Relaxed surfaces of OsMg8Tl3F27N6H24 (R-3)

Miller indices refer to the conventional cell with roughly a = 10.1 Å, c = 21.2 Å. A slab's termination, or an adsorbate's site, needn't be the most stable one. Unless it was free, the lattice is the bulk crystal's, which may come from another functional.

A (10-11) slab (54 F, 48 H, 16 Mg, 12 N, 2 Os and 6 Tl atoms), relaxed in r2SCAN with the first 65 atoms held:
138
Lattice="9.087 0 0 -3.5625 8.3595 0 0 0 30.3457" pbc="T T F"
N 6.469 3.75 11.514
F 0.18 7.891 11.588
H 3.038 7.903 11.614
F 1.94 5.655 11.917
Mg 3.734 1.536 12.013
F 8.322 1.609 11.993
H 7.227 4.249 11.99
H 6.071 3.041 12.133
F 3.743 3.531 12.392
Tl -2.581 7.711 12.392
H 1.415 4.022 12.652
H 0.259 2.813 12.795
F -0.836 5.454 12.792
Mg 3.752 5.527 12.772
F 5.546 1.408 12.868
H 0.886 7.52 13.171
F 3.744 7.531 13.196
N 1.017 3.313 13.271
H 1.735 2.634 13.53
Mg 7.353 1.146 13.736
F 2.78 1.171 13.76
F 5.532 5.341 13.753
H 0.658 3.779 14.11
F 7.343 3.105 14.231
N 1.049 7.315 14.162
H 1.618 6.468 14.256
F 2.793 5.223 14.511
Mg -1.733 5.08 14.595
H 0.142 7.177 14.613
H 1.545 8.09 14.606
F 0.064 0.858 14.671
Tl 4.546 3.001 15.125
F -1.614 7.066 15.05
H 4.946 6.228 15.221
F 0.099 4.818 15.376
Mg 1.911 0.67 15.538
F 6.404 0.753 15.476
H 4.97 7.841 15.601
N 4.718 6.91 15.946
F 1.814 2.621 16.009
H 7.775 2.719 16.005
H 3.716 6.873 16.156
F 3.743 0.529 16.403
Os 1.962 4.709 16.403
F 6.505 4.709 16.403
H 0.208 2.544 16.65
H 5.236 6.699 16.801
F 2.11 6.796 16.797
N -0.794 2.507 16.86
H 8.041 1.576 17.205
F 1.082 0.305 17.33
Mg 5.575 0.387 17.269
F 3.825 4.6 17.43
H -1.022 3.19 17.585
Tl -0.622 6.416 17.682
F 5.538 2.351 17.756
F 7.422 0.199 18.135
H 2.379 1.327 18.2
H 3.782 2.24 18.193
Mg 5.657 4.337 18.211
F 1.131 4.194 18.295
H 2.306 2.949 18.55
N 2.875 2.102 18.644
F 5.668 6.312 18.575
H 3.266 5.639 18.696
H 1.058 3.801 5.646
F 5.876 3.057 5.935
H -0.354 3.565 6.603
N 0.66 3.895 6.572
F 7.759 1.139 6.919
H 0.632 4.886 6.889
H 1.132 3.274 7.28
F -2.8 7.101 7.345
H 4.195 1.073 7.402
Os 6.808 2.818 7.539
F -0.072 6.228 7.6
H 0.04 7.994 8.006
Mg 4.802 8.025 7.976
N 3.626 0.66 8.14
H 2.68 1.089 8.128
Mg -1.782 5.807 8.251
F 1.437 2.266 8.434
F 5.931 4.441 8.385
F 3.379 6.904 8.376
H 4.054 0.964 9.052
F 7.676 2.5 9.273
Tl 3.345 4.356 9.472
F -0.026 0.306 9.611
H 2.936 7.54 9.944
Mg 0.433 2.146 10.132
F -1.374 6.152 10.052
F 4.639 1.807 10.288
H 7.462 0.375 10.516
F 0.361 4.074 10.512
H 5.804 0.618 10.563
H 6.824 3.295 10.673
N 2.997 8.278 10.66
F 4.665 5.787 11.099
F 1.974 1.724 11.178
Mg 0.145 5.906 11.196
H 5.754 4.456 11.272
F -1.616 4.063 19.085
F 1.132 8.249 19.059
Mg -3.416 8.295 19.053
H 2.187 6.848 19.196
N 2.887 6.158 19.492
H 3.024 1.881 19.635
F 0.174 1.867 19.7
F 4.746 3.989 19.932
H 3.671 6.663 19.913
F -1.644 8.044 19.917
Mg 0.177 3.866 20.016
H 2.461 5.506 20.149
F 0.219 5.877 20.477
H 6.15 5.827 20.738
Tl 6.513 1.933 20.84
F 4.731 7.726 20.773
Mg 0.113 7.929 20.794
F 1.944 3.772 20.983
F 3.635 1.574 21.216
H 0.72 1.343 21.454
Mg 3.785 3.55 21.541
H -1.808 4.859 21.521
N 6.549 5.584 21.644
F -0.671 3.651 21.753
F 1.865 7.659 21.787
H -2.085 6.421 22.049
H 5.843 5.132 22.24
F 3.585 5.421 22.29
Mg 3.644 7.302 22.288
N 0.927 1.196 22.45
H 1.739 0.561 22.533
F -0.81 7.489 22.491
F 5.302 3.36 22.611
H 1.124 2.107 22.845
H 0.099 0.757 22.939
Tl 0.688 5.479 23.054
F 4.464 8.303 23.568

A (01-12) slab (54 F, 48 H, 16 Mg, 12 N, 2 Os and 6 Tl atoms), relaxed in r2SCAN with the first 62 atoms held:
138
Lattice="9.087 0 0 0 10.02 0 0 0 28.9059" pbc="T T F"
H 2.509 7.429 11.627
Mg 7.435 3.283 11.77
F 2.842 3.381 11.8
H 5.784 6.762 11.842
N 2.907 8.349 11.824
H 7.259 6.066 12.139
F 0.181 2.505 12.176
F 0.181 7.515 12.176
H 2.189 8.964 12.213
N 6.541 6.681 12.527
H 3.665 8.268 12.509
F 6.607 1.629 12.552
Mg 2.013 1.727 12.581
H 6.939 7.601 12.724
F 3.86 0.921 12.95
F 3.78 5.788 12.936
F 1.144 0.005 13.246
Mg 5.657 0 13.281
Tl 0.983 5.01 13.388
H 6.182 6.288 13.403
H 4.479 2.49 13.495
F 7.339 4.074 13.614
F 7.464 9.169 13.591
H 4.212 4.136 13.69
H 7.903 1.545 13.892
H 5.733 3.515 13.936
N 4.731 3.325 14.033
F 4.689 8.347 13.954
Mg 0.19 8.407 14.001
F 1.975 2.514 14.445
F 1.97 7.51 14.439
H 0.219 2.097 14.618
Mg 3.791 6.68 14.735
N 8.4 1.654 14.778
F 8.317 6.833 14.799
H 4.502 3.154 15.014
F 5.624 5.897 14.994
H 8.562 0.738 15.208
F 5.704 0.752 15.184
H 7.831 2.237 15.4
Tl 2.943 0 15.522
F 2.943 5.01 15.522
Os 7.486 5.01 15.522
H 7.142 7.783 15.644
H 6.411 9.282 15.835
F 0.182 9.269 15.859
F 0.262 4.123 16.05
H 1.384 6.866 16.029
F 6.656 3.187 16.244
Mg 2.095 3.34 16.308
N 6.573 8.366 16.265
H 5.667 7.923 16.425
F 3.916 2.51 16.604
F 3.911 7.506 16.598
Mg 5.696 1.613 17.043
N 1.155 6.695 17.01
F 1.197 1.673 17.09
H 0.153 6.505 17.107
H 7.07 8.475 17.151
H 1.674 5.884 17.353
F 7.634 5.946 17.429
F 7.508 0.851 17.453
H 2.87 6.001 6.741
F 1.655 8.744 7.575
N 2.996 6.246 7.716
H 3.803 6.906 7.796
F 5.395 7.332 7.968
H 2.111 6.635 8.056
H 3.247 5.398 8.294
Tl 6.537 5.233 8.673
F 0.33 5.969 8.675
H 1.514 2.93 8.783
F 6.257 9.97 8.774
H 0.832 4.471 9.075
Tl 8.333 0.23 9.201
Os 1.742 9.763 9.152
H 5.209 1.516 9.281
F 3.764 4.304 9.269
F 3.706 9.192 9.281
N 0.992 3.501 9.442
H 0.072 3.068 9.649
Mg 5.554 8.321 9.622
F 7.459 7.594 9.937
F 7.591 2.473 9.952
H 3.788 1.729 10.145
N 4.803 1.737 10.188
H 1.538 3.552 10.308
Mg 0.084 6.655 10.442
H 5.122 2.654 10.534
F 4.757 6.683 10.481
F 2.105 0.908 10.708
H 5.108 0.986 10.82
F 1.965 5.956 10.823
H 3.296 8.737 10.965
Mg 3.785 5.027 11.079
F 8.27 5.017 11.113
F 5.62 4.101 11.353
F 5.559 9.284 11.393
H 8.593 3.768 17.546
H 1.413 7.529 17.556
Tl 4.834 5.095 17.706
Mg 0.225 0.033 17.761
F 4.785 10.019 17.824
F 2.074 4.225 18.087
F 1.991 9.108 18.12
H 8.01 2.432 18.334
N 8.406 3.368 18.471
Mg 3.895 8.321 18.509
H 3.461 1.909 18.561
F 8.419 8.407 18.683
F 5.676 2.56 18.791
F 5.766 7.532 18.931
H 0.213 3.306 18.95
H 7.772 3.963 19.012
H 1.98 1.582 19.232
F 2.952 6.701 19.231
Mg 7.553 6.697 19.211
N 2.983 1.632 19.416
F 0.266 0.98 19.571
H 3.318 0.697 19.707
Mg 2.084 5.066 19.835
F 0.275 6.018 19.812
F 6.657 5.094 19.952
H 3.207 2.298 20.159
H 0.727 8.584 20.169
F 3.864 4.349 20.344
F 3.785 9.196 20.261
Mg 5.637 3.474 20.524
Tl 6.131 0.087 20.623
F 1.186 3.52 20.697
H 2.259 8.788 20.799
N 1.256 8.654 21.044
F 7.404 2.76 21.091
Mg 0.048 2.061 21.156
F 4.838 1.993 21.394
H 1.14 7.783 21.547
H 0.911 9.479 21.619
F 0.449 0.734 22.355

A (0001) slab (54 F, 48 H, 16 Mg, 12 N, 2 Os and 6 Tl atoms), relaxed in r2SCAN with the first 60 atoms held:
138
Lattice="10.02 0 0 -5.01 8.6776 0 0 0 28.3538" pbc="T T F"
H -0.738 3.336 11.733
H 2.49 6.371 11.733
H -1.752 7.649 11.733
F 5.946 1.328 11.804
F 3.187 2.864 11.804
F 5.897 4.486 11.804
F 8.391 0.042 11.916
F 0.851 1.389 11.916
N -1.654 2.901 11.881
F 0.752 4.288 11.863
N 3.325 5.795 11.881
F -1.673 5.883 11.863
F 0.921 7.185 11.863
F 5.788 7.246 11.916
N -1.671 8.659 11.881
H 2.419 0.387 12.063
H 8.475 1.901 12.063
H 4.136 6.389 12.063
H 3.954 0.139 12.682
H 7.923 3.355 12.682
H 3.154 5.184 12.682
Mg 1.613 2.859 13.053
Mg -3.34 5.851 13.053
Mg 1.727 8.645 13.053
F 5.015 0.008 14.146
Tl 5.01 2.893 14.055
F 2.51 4.331 14.146
F 7.506 4.339 14.146
F 2.505 1.446 14.208
F 7.515 1.446 14.208
Tl 0 5.785 14.208
F 5.01 5.785 14.208
F -0.005 2.885 14.269
F -2.51 7.239 14.269
F 2.514 7.231 14.269
Tl 0 0 14.361
Mg 3.397 0.033 15.362
Mg 8.293 2.926 15.362
Mg 3.34 5.719 15.362
H 1.056 2.753 15.733
H -3.154 6.386 15.733
H 2.097 8.216 15.733
H 6.555 0.991 16.352
H 2.591 2.505 16.352
H 5.884 5.181 16.352
F 4.159 1.503 16.499
N 1.671 2.911 16.534
F 6.639 2.85 16.499
F 4.232 4.324 16.499
N -3.325 5.775 16.534
N 1.654 8.669 16.534
F 1.823 0.028 16.611
F 9.084 1.565 16.611
F -0.921 4.385 16.552
F 1.673 5.687 16.552
F 4.123 7.085 16.611
F -0.752 7.283 16.552
H 1.752 3.921 16.682
H -2.49 5.2 16.682
H 0.738 8.234 16.682
Tl 0 0 5.904
Tl 5.01 2.893 6.398
F 1.997 0.668 7.22
F 8.444 1.395 7.22
F 4.59 6.615 7.22
F 4.773 0.476 7.371
F 7.221 3.895 7.371
F 3.036 4.306 7.371
H 5.951 0.21 8.354
H 2.217 3.419 8.354
H 6.863 5.048 8.354
Mg 3.277 0.08 8.5
H 7.632 0.232 8.541
H 1.395 1.952 8.541
Mg 8.312 2.799 8.5
Mg 3.44 5.799 8.5
H 6.003 6.493 8.541
N 1.629 2.837 9.007
N -3.367 5.848 9.007
N 1.739 8.67 9.007
H 0.778 3.35 9.261
H -2.498 6.329 9.261
H 1.72 7.676 9.261
F -0.749 4.282 9.434
F 1.676 5.888 9.434
F -0.927 7.185 9.434
F 4.087 1.418 9.732
F -0.799 1.525 9.693
F 6.749 2.83 9.732
F 4.195 4.429 9.732
F 4.089 7.223 9.693
F -3.29 8.607 9.693
H 6.676 0.541 9.862
H 2.14 2.626 9.862
H 6.214 5.511 9.862
Mg 0 5.785 10.54
Mg 0 0 10.645
Os 5.01 2.893 10.814
H 3.727 0.435 11.05
H 7.78 3.01 11.05
H 3.523 5.232 11.05
H 1.252 2.438 17.334
H -3.525 6.374 17.334
H 2.273 8.543 17.334
Mg 5.01 2.893 17.616
Os 0 0 17.658
Mg 0 5.785 17.677
H 2.711 0.071 18.091
H 8.603 2.312 18.091
H 3.716 6.294 18.091
F 0.862 1.578 18.765
F -4.074 7.142 18.765
F 3.212 8.635 18.765
F 5.639 1.409 18.896
F 3.411 3.09 18.896
F 5.981 4.179 18.896
N 3.228 0.012 18.989
H 4.034 0.653 18.96
N 8.396 2.79 18.989
H 7.438 3.167 18.96
F 0.77 4.385 19.009
H 3.558 4.857 18.96
F -1.597 5.818 19.009
N 3.406 5.876 18.989
F 0.828 7.152 19.009
H -0.948 3.554 19.094
H 2.406 6.08 19.094
H -1.458 7.721 19.094
H 2.589 0.257 19.747
H 8.504 2.114 19.747
H 3.938 6.308 19.747
Mg 6.62 0.041 19.759
Mg 1.736 2.924 19.759
Mg 6.674 5.713 19.759
F 7.402 0.397 21.361
F 1.652 2.069 21.361
F 5.976 6.212 21.361
Tl 0 0 22.035
